Relaxed point defects in Mg3CdSe4 (I-42m)

Each is one defect in a periodic cell, named by the atoms that it adds and removes. Nearby atoms may have rearranged, and its site needn't be the most stable one. Unless it was free, the lattice is the bulk crystal's, which may come from another functional.

One Cd vacancy (Cd7Mg24Se32, net moment 2 μB), relaxed in r2SCAN+rVV10:
63
Lattice="-11.9398 0 0 0 -11.9398 0 17.9097 17.9097 11.9336" pbc="T T T"
Cd -2.994 -8.946 0.004
Mg -5.97 -5.97 0
Mg 0 -5.97 0
Cd -8.946 -2.994 0.004
Mg -5.97 0 0
Mg 0 0 0
Se 1.44 -7.45 1.534
Se -4.521 -7.419 1.538
Se -7.419 -4.521 1.538
Se -1.44 -4.49 1.534
Se 1.46 -1.46 1.514
Se -4.49 -1.44 1.534
Se -7.45 1.44 1.534
Se -1.46 1.46 1.514
Mg -2.978 -5.955 2.98
Mg 2.978 -5.984 2.98
Mg -5.955 -2.978 2.98
Mg 0.01 -2.951 3.019
Mg -2.951 0.01 3.019
Mg 2.951 -0.01 3.019
Mg -5.984 2.978 2.98
Mg -0.01 2.951 3.019
Se 1.532 -4.453 4.433
Se 4.453 -1.532 4.433
Se -4.453 1.532 4.433
Se -1.532 4.453 4.433
Se -4.425 -4.425 4.453
Se -1.485 -1.485 4.505
Se 1.485 1.485 4.505
Se 4.425 4.425 4.453
Mg 2.958 -2.958 5.943
Mg -2.958 2.958 5.943
Cd 5.97 0 5.967
Mg 2.958 2.958 5.991
Cd 0 5.97 5.967
Cd 5.97 5.97 5.967
Mg 8.982 8.982 5.991
Se 10.455 1.485 7.429
Se 1.485 10.455 7.429
Se 4.453 1.532 7.5
Se 7.515 4.425 7.48
Se 1.532 4.453 7.5
Se 4.425 7.515 7.48
Se 10.408 7.487 7.5
Se 7.487 10.408 7.5
Mg 11.949 2.951 8.914
Mg 11.93 8.989 8.914
Mg 2.951 11.949 8.914
Mg 8.989 11.93 8.914
Mg 5.984 2.978 8.954
Mg 2.978 5.984 8.954
Mg 8.961 5.955 8.954
Mg 5.955 8.961 8.954
Se 4.521 4.521 10.396
Se 10.499 4.49 10.4
Se 7.419 7.419 10.396
Se 13.38 7.45 10.4
Se 4.49 10.499 10.4
Se 10.48 10.48 10.42
Se 7.45 13.38 10.4
Se 13.399 13.399 10.42
Cd 8.946 8.946 11.929
Cd 14.934 14.934 11.929
